Relaxed surfaces of Ru3Sc4SbSr (P4/nmm)

Miller indices refer to the conventional cell with roughly a = 4.6 Å, c = 17.9 Å. A slab's termination, or an adsorbate's site, needn't be the most stable one. Unless it was free, the lattice is the bulk crystal's, which may come from another functional.

A (001) slab (6 Ru, 2 Sb, 8 Sc and 2 Sr atoms), relaxed in r2SCAN:
18
Lattice="4.5717 0 0 0 4.5717 0 0 0 30.7812" pbc="T T F"
Sr 3.429 3.429 7.747
Sb 1.143 1.143 8.543
Sc 3.429 1.143 10.721
Sc 1.143 3.429 10.721
Ru 3.429 3.429 12.136
Ru 1.143 1.143 12.181
Sc 3.429 1.143 13.822
Sc 1.143 3.429 13.822
Ru 1.143 1.143 15.392
Ru 3.429 3.429 15.389
Sc 3.429 1.143 16.959
Sc 1.143 3.429 16.959
Ru 1.143 1.143 18.645
Ru 3.429 3.429 18.6
Sc 3.429 1.143 20.06
Sc 1.143 3.429 20.06
Sb 3.429 3.429 22.238
Sr 1.143 1.143 23.034

A (212) slab (36 Ru, 12 Sb, 48 Sc and 12 Sr atoms), relaxed in r2SCAN with the first 40 atoms held:
108
Lattice="10.2226 0 0 2.0445 18.5721 0 0 0 27.3262" pbc="T T F"
Sc 11.756 18.504 11.516
Sb 10.734 8.628 11.649
Sb 3.578 13.095 11.689
Sc 2.556 3.219 11.822
Ru 6.645 16.858 11.887
Sc 5.622 6.471 12.136
Ru 7.667 1.691 12.167
Sc 11.756 15.478 12.199
Sc 2.556 0.157 12.513
Ru 10.734 5.042 12.458
Sr 3.578 9.64 12.468
Sc 5.622 3.444 12.819
Sr 6.645 12.533 12.863
Ru 9.711 17.131 12.874
Sc 8.689 6.696 13.133
Ru 0.511 1.911 13.165
Sc 4.6 15.703 13.196
Ru 3.578 5.315 13.445
Sc 5.622 0.382 13.51
Sb 6.645 9.078 13.643
Sb 9.711 13.545 13.683
Sc 8.689 3.669 13.816
Ru 2.556 17.309 13.882
Sc 1.533 6.921 14.13
Ru 3.578 2.141 14.161
Sc 7.667 15.928 14.193
Sc 8.689 0.607 14.507
Ru 6.645 5.493 14.453
Sr 9.711 10.09 14.463
Sc 1.533 3.894 14.813
Sr 2.556 12.983 14.858
Ru 5.622 17.581 14.868
Sc 4.6 7.146 15.127
Ru 6.645 2.361 15.159
Sc 10.734 16.153 15.19
Ru 9.711 5.765 15.439
Sc 1.533 0.832 15.504
Sb 2.556 9.529 15.638
Sb 5.622 13.995 15.677
Sc 4.6 4.12 15.81
Sb 1.496 12.291 7.729
Sc 0.394 2.472 8.016
Ru 9.572 17.789 8.096
Sc 9.639 14.566 8.217
Sc 3.385 5.557 8.327
Ru 4.56 15.91 8.296
Sr 1.496 8.991 8.42
Sc 2.519 17.735 8.55
Sr 4.617 11.777 8.614
Ru 8.672 4.15 8.743
Ru 7.886 16.237 8.922
Sc 3.53 2.502 8.978
Ru 8.769 0.959 9.178
Sc 6.673 5.733 9.182
Sc 2.541 14.698 9.196
Sb 4.58 8.212 9.428
Ru 1.599 4.345 9.503
Sc 5.621 17.91 9.575
Sb 7.653 12.686 9.662
Sc 6.731 2.703 9.85
Ru 10.697 16.434 9.85
Ru 1.523 1.231 10.062
Sc 9.757 5.992 10.1
Sc 5.632 14.933 10.232
Ru 4.601 4.551 10.378
Sr 7.615 9.244 10.403
Sc 8.651 18.264 10.584
Sr 10.705 12.082 10.837
Sc 9.709 3.014 10.923
Ru 3.532 16.693 10.899
Ru 4.584 1.451 11.119
Sc 2.546 6.268 11.174
Sc 8.675 15.207 11.227
Ru 7.644 4.845 11.466
Ru 8.712 17.778 15.86
Sc 7.682 7.416 16.099
Ru 9.728 2.6 16.207
Sc 3.587 16.356 16.152
Sc 4.603 1.037 16.403
Ru 2.602 5.931 16.427
Sr 5.651 10.541 16.489
Sc 7.705 4.359 16.742
Sr 8.741 13.38 16.923
Ru 11.755 18.073 16.948
Sc 10.724 7.69 17.094
Sc 6.599 16.632 17.226
Ru 2.566 2.82 17.264
Sc 7.58 1.348 17.476
Ru 5.659 6.19 17.476
Sb 8.703 9.937 17.664
Sc 10.735 4.713 17.751
Ru 4.535 18.279 17.823
Sb 11.776 14.411 17.899
Ru 5.543 3.092 18.149
Sc 3.593 7.925 18.131
Sc 9.683 16.891 18.144
Sc 0.559 1.549 18.349
Ru 8.471 6.386 18.405
Ru 7.684 18.473 18.583
Sr 1.517 10.847 18.712
Sc 3.614 4.888 18.777
Sr 4.638 13.632 18.906
Ru 1.573 6.713 19.03
Sc 2.748 17.066 18.999
Sc 6.717 8.057 19.109
Ru 6.784 4.834 19.23
Sc 3.695 1.579 19.31
Sb 4.638 10.332 19.598

A (112) slab (24 Ru, 8 Sb, 32 Sc and 8 Sr atoms), relaxed in r2SCAN:
72
Lattice="6.4653 0 0 0 19.2355 0 0 0 26.7229" pbc="T T F"
Ru 0 13.679 7.994
Ru 3.233 13.69 7.977
Sc 1.609 18.211 8.026
Sc 4.856 18.211 8.026
Sb 3.233 4.685 8.1
Sr 0 5.601 8.237
Sc 1.592 11.805 8.549
Sc 4.873 11.805 8.549
Ru 0 16.448 8.903
Ru 3.233 16.491 8.931
Sc 1.644 2.124 9.017
Sc 4.822 2.124 9.017
Sr 3.233 8.076 9.079
Sb 0 8.985 9.186
Ru 0 0.235 9.842
Ru 3.233 0.296 9.9
Sc 1.626 14.529 9.889
Sc 4.84 14.529 9.889
Ru 0 12.45 10.715
Ru 3.233 12.396 10.677
Sc 1.611 17.473 10.993
Sc 4.855 17.473 10.993
Sb 0 3.804 11.119
Sr 3.233 4.538 11.421
Sc 1.603 10.504 11.585
Sc 4.862 10.504 11.585
Ru 0 15.489 11.92
Ru 3.233 15.484 11.922
Sc 1.592 1.143 11.995
Sc 4.873 1.143 11.995
Sr 0 7.162 12.183
Sb 3.233 7.926 12.465
Sc 1.619 13.39 12.786
Sc 4.846 13.39 12.786
Ru 3.233 18.513 13.043
Ru 0 18.541 13.056
Ru 0 11.238 13.667
Ru 3.233 11.266 13.68
Sc 1.619 16.389 13.937
Sc 4.846 16.389 13.937
Sb 3.233 2.617 14.258
Sr 0 3.381 14.54
Sc 1.592 9.4 14.728
Sc 4.873 9.4 14.728
Ru 0 14.289 14.803
Ru 3.233 14.295 14.801
Sc 1.603 0.039 15.138
Sc 4.862 0.039 15.138
Sr 3.233 6.006 15.302
Sb 0 6.74 15.604
Sc 1.611 12.305 15.73
Sc 4.855 12.305 15.73
Ru 0 17.329 16.008
Ru 3.233 17.382 16.046
Ru 3.233 10.247 16.823
Sc 1.626 15.249 16.834
Sc 4.84 15.249 16.834
Ru 0 10.308 16.881
Sb 0 1.558 17.537
Sr 3.233 2.467 17.644
Sc 1.644 8.42 17.706
Sc 4.822 8.42 17.706
Ru 0 13.331 17.82
Ru 3.233 13.287 17.792
Sc 1.592 17.973 18.173
Sc 4.873 17.973 18.173
Sr 0 4.942 18.486
Sb 3.233 5.858 18.623
Sc 1.609 11.567 18.697
Sc 4.856 11.567 18.697
Ru 0 16.099 18.729
Ru 3.233 16.089 18.746

A (100) slab (18 Ru, 6 Sb, 24 Sc and 6 Sr atoms), relaxed in r2SCAN:
54
Lattice="4.5717 0 0 0 18.1164 0 0 0 26.8292" pbc="T T F"
Sr 1.143 7.948 7.546
Sc 3.429 4.524 7.692
Sb 1.143 11.412 7.708
Sc 3.429 1.43 7.793
Ru 1.143 3.106 7.787
Sc 3.429 13.333 7.752
Ru 1.143 14.865 7.894
Sc 3.429 16.43 7.882
Ru 1.143 17.955 7.879
Sb 3.429 7.007 9.72
Sc 1.143 4.662 9.846
Ru 3.429 3.141 9.921
Sc 1.143 1.501 10.012
Sr 3.429 10.499 9.992
Ru 3.429 18.028 10.035
Sc 1.143 13.353 10.054
Ru 3.429 14.751 10.076
Sc 1.143 16.45 10.1
Sc 3.429 4.691 12.122
Sr 1.143 7.727 12.135
Ru 1.143 3.275 12.179
Sc 3.429 1.556 12.257
Sc 3.429 16.504 12.346
Ru 1.143 18.092 12.294
Sb 1.143 11.218 12.403
Sc 3.429 13.39 12.398
Ru 1.143 14.834 12.38
Ru 3.429 3.282 14.449
Sc 1.143 4.726 14.432
Sb 3.429 6.899 14.426
Ru 3.429 0.025 14.536
Sc 1.143 1.613 14.483
Ru 3.429 14.842 14.65
Sc 1.143 16.561 14.572
Sr 3.429 10.389 14.694
Sc 1.143 13.425 14.707
Sc 3.429 1.667 16.729
Ru 1.143 0.088 16.794
Ru 1.143 3.366 16.753
Sc 3.429 4.763 16.776
Sr 1.143 7.617 16.837
Sc 3.429 16.616 16.817
Ru 1.143 14.975 16.908
Sc 3.429 13.454 16.983
Sb 1.143 11.109 17.109
Sc 1.143 1.686 18.947
Ru 3.429 3.251 18.936
Ru 3.429 0.161 18.95
Ru 3.429 15.011 19.042
Sc 1.143 16.686 19.036
Sc 1.143 4.783 19.077
Sb 3.429 6.704 19.121
Sc 1.143 13.593 19.137
Sr 3.429 10.169 19.283

A (102) slab (18 Ru, 6 Sb, 24 Sc and 6 Sr atoms), relaxed in r2SCAN:
54
Lattice="4.5717 0 0 0 20.2929 0 0 0 29.8135" pbc="T T F"
Sc 3.429 11.909 7.683
Ru 1.143 13.099 8.541
Sb 3.429 9.106 8.645
Sc 3.429 14.485 9.302
Sc 1.143 10.676 9.607
Sr 1.143 7 9.968
Ru 1.143 15.824 10.081
Ru 3.429 11.904 10.341
Sc 3.429 17.161 10.792
Sr 3.429 3.265 11.038
Sc 1.143 13.333 11.213
Ru 1.143 18.549 11.532
Sc 3.429 9.497 11.66
Ru 3.429 14.722 11.962
Sc 3.429 19.842 12.189
Ru 1.143 10.753 12.328
Sb 3.429 6.446 12.503
Sc 1.143 16.102 12.744
Sb 1.143 1.478 12.87
Sc 3.429 12.242 13.165
Ru 3.429 17.61 13.526
Sc 1.143 8.385 13.594
Ru 1.143 13.626 13.928
Sc 1.143 18.853 14.202
Sr 1.143 4.676 14.322
Ru 3.429 9.678 14.327
Sc 3.429 15.016 14.703
Sc 1.143 11.151 15.11
Sr 3.429 1.198 15.491
Ru 1.143 16.489 15.487
Sc 3.429 7.314 15.612
Ru 3.429 12.541 15.886
Sc 3.429 17.782 16.219
Ru 1.143 8.557 16.288
Sc 1.143 13.925 16.648
Sb 3.429 4.396 16.944
Sc 3.429 10.065 17.07
Sb 1.143 19.721 17.311
Ru 3.429 15.414 17.485
Sc 1.143 6.325 17.625
Ru 1.143 11.445 17.852
Sc 1.143 16.67 18.154
Ru 3.429 7.618 18.282
Sc 3.429 12.834 18.601
Sr 1.143 2.609 18.775
Sc 1.143 9.006 19.022
Ru 1.143 14.263 19.472
Ru 3.429 10.343 19.733
Sr 3.429 19.167 19.845
Sc 3.429 15.491 20.206
Sc 1.143 11.682 20.511
Sb 1.143 17.061 21.169
Ru 3.429 13.068 21.272
Sc 1.143 14.258 22.13

A (101) slab (18 Ru, 6 Sb, 24 Sc and 6 Sr atoms), relaxed in r2SCAN:
54
Lattice="4.5717 0 0 0 18.6843 0 0 0 28.7681" pbc="T T F"
Sc 3.429 12.784 7.798
Ru 1.143 14.161 8.26
Sr 3.429 6.882 8.52
Sc 3.429 15.743 8.592
Ru 1.143 17.238 8.997
Sc 3.429 0.049 9.339
Sb 3.429 10.115 9.314
Ru 1.143 1.569 9.718
Sc 3.429 3.047 9.948
Sc 1.143 12.122 9.897
Sb 1.143 5.217 10.222
Ru 3.429 13.575 10.302
Sc 1.143 15.153 10.75
Ru 3.429 16.703 11.111
Sr 1.143 8.742 11.361
Sc 1.143 18.234 11.502
Ru 3.429 1.224 11.855
Sc 1.143 2.587 12.178
Sc 3.429 11.584 12.151
Ru 1.143 12.956 12.487
Sr 3.429 5.499 12.829
Sc 3.429 14.619 12.928
Ru 1.143 16.154 13.294
Sc 3.429 17.696 13.682
Sb 3.429 8.858 13.828
Ru 1.143 0.635 14.06
Sc 3.429 2.058 14.416
Sc 1.143 11.034 14.352
Ru 3.429 12.456 14.708
Sb 1.143 4.233 14.941
Sc 1.143 14.079 15.086
Ru 3.429 15.622 15.474
Sc 1.143 17.156 15.84
Sr 1.143 7.592 15.939
Ru 3.429 0.135 16.281
Sc 1.143 1.507 16.617
Sc 3.429 10.505 16.59
Ru 1.143 11.867 16.913
Sc 3.429 13.542 17.266
Sr 3.429 4.349 17.407
Ru 1.143 15.072 17.657
Sc 3.429 16.623 18.018
Sb 3.429 7.874 18.546
Ru 1.143 18.201 18.466
Sc 1.143 10.045 18.82
Sc 3.429 0.969 18.871
Ru 3.429 11.522 19.05
Sc 1.143 13.043 19.429
Sb 1.143 2.976 19.454
Ru 3.429 14.538 19.771
Sr 1.143 6.21 20.248
Sc 1.143 16.032 20.177
Ru 3.429 17.615 20.508
Sc 1.143 0.308 20.97

A (213) slab (36 Ru, 12 Sb, 48 Sc and 12 Sr atoms), relaxed in r2SCAN:
108
Lattice="10.2226 0 0 -2.0445 19.1265 0 0 0 29.0475" pbc="T T F"
Sc 5.038 7.086 7.78
Ru 0.581 5.753 8.47
Sc 8.78 7.196 8.542
Sb 6.645 9.319 8.783
Sc 5.513 4.213 8.937
Ru 3.611 6 9.249
Sr -0.629 10.84 9.431
Sc 1.588 7.745 9.466
Ru 0.629 2.729 9.592
Sc 8.819 4.43 9.748
Sr 2.521 13.871 9.752
Sc 5.482 1.245 10.013
Ru 6.605 6.414 9.966
Ru 3.617 3.061 10.293
Sb 5.442 15.063 10.473
Sc 4.542 8.193 10.628
Sc 1.552 4.859 10.737
Sb 2.491 10.56 10.668
Ru -1.54 18.802 10.658
Sc 8.801 1.527 10.804
Ru -0.512 6.767 11.01
Sc 3.45 17.393 10.99
Ru 6.651 3.351 11.136
Sr -1.532 14.863 11.198
Ru 3.693 0.054 11.312
Sr 5.637 11.7 11.264
Sc 7.685 8.449 11.484
Sc 4.637 5.234 11.693
Sc 6.647 17.699 11.657
Sc 1.58 1.87 11.777
Ru 2.554 7.129 12.014
Ru 6.639 0.272 12.248
Ru 9.712 3.698 12.164
Sc 0.518 8.836 12.394
Sb 1.516 15.62 12.439
Sc 7.68 5.539 12.542
Sb 8.66 11.233 12.598
Sc 4.624 2.253 12.747
Sc -0.445 17.997 12.667
Ru 5.62 7.51 12.957
Ru 2.595 4.079 13.146
Ru 9.708 0.636 13.242
Sc 3.539 9.223 13.438
Sr 1.485 12.356 13.392
Sc 0.507 5.901 13.501
Sc 7.682 2.556 13.636
Sr 4.591 15.238 13.721
Sc 2.552 18.437 13.766
Ru 8.681 7.798 13.881
Ru 5.634 4.432 14.074
Ru 2.584 0.961 14.231
Sb 7.687 16.435 14.323
Sc 6.635 9.556 14.365
Sc 3.568 6.286 14.479
Sc 0.521 2.893 14.568
Sb 4.58 11.87 14.724
Sc 5.632 18.75 14.682
Ru 1.505 8.218 14.816
Ru 8.677 4.747 14.974
Ru 5.631 1.381 15.167
Sc -0.508 9.869 15.281
Sr 7.677 13.067 15.327
Sc 6.629 6.623 15.411
Sc 3.582 3.278 15.547
Sc -1.495 19.082 15.609
Sr 0.56 15.95 15.656
Ru 4.604 8.543 15.806
Ru 1.494 5.1 15.902
Ru 8.691 1.669 16.091
Sc -0.535 6.926 16.3
Sc 2.49 10.309 16.381
Sb 3.607 17.073 16.449
Sc 6.632 3.64 16.505
Sb 0.528 12.685 16.609
Sc 3.571 0.343 16.654
Ru 7.672 8.907 16.8
Ru 4.6 5.481 16.884
Ru 1.535 2.05 17.033
Sc 2.509 7.309 17.27
Sc 9.675 3.945 17.354
Sc 5.62 10.607 17.391
Sc 6.627 0.73 17.563
Ru 0.396 9.125 17.735
Sr 3.577 13.442 17.849
Sr 6.631 16.605 17.783
Ru 7.66 5.828 17.911
Ru 4.601 2.412 18.038
Sc 8.817 10.912 18.057
Sc 5.51 7.652 18.243
Sc 2.538 4.32 18.311
Sc 9.77 0.986 18.419
Ru 3.585 9.503 18.39
Sb -0.446 17.746 18.379
Sb 6.825 13.242 18.574
Ru 0.473 6.118 18.755
Sc 8.83 7.934 19.034
Ru 7.706 2.765 19.082
Sc 5.492 4.749 19.299
Sr -0.477 14.434 19.296
Ru 3.46 6.45 19.455
Sc 2.501 1.434 19.581
Sr 2.674 17.465 19.616
Ru 0.478 3.179 19.799
Sc 8.798 4.966 20.11
Sb 5.622 18.986 20.264
Sc 5.532 1.983 20.506
Ru 3.508 3.426 20.578
Sc 9.273 2.093 21.268
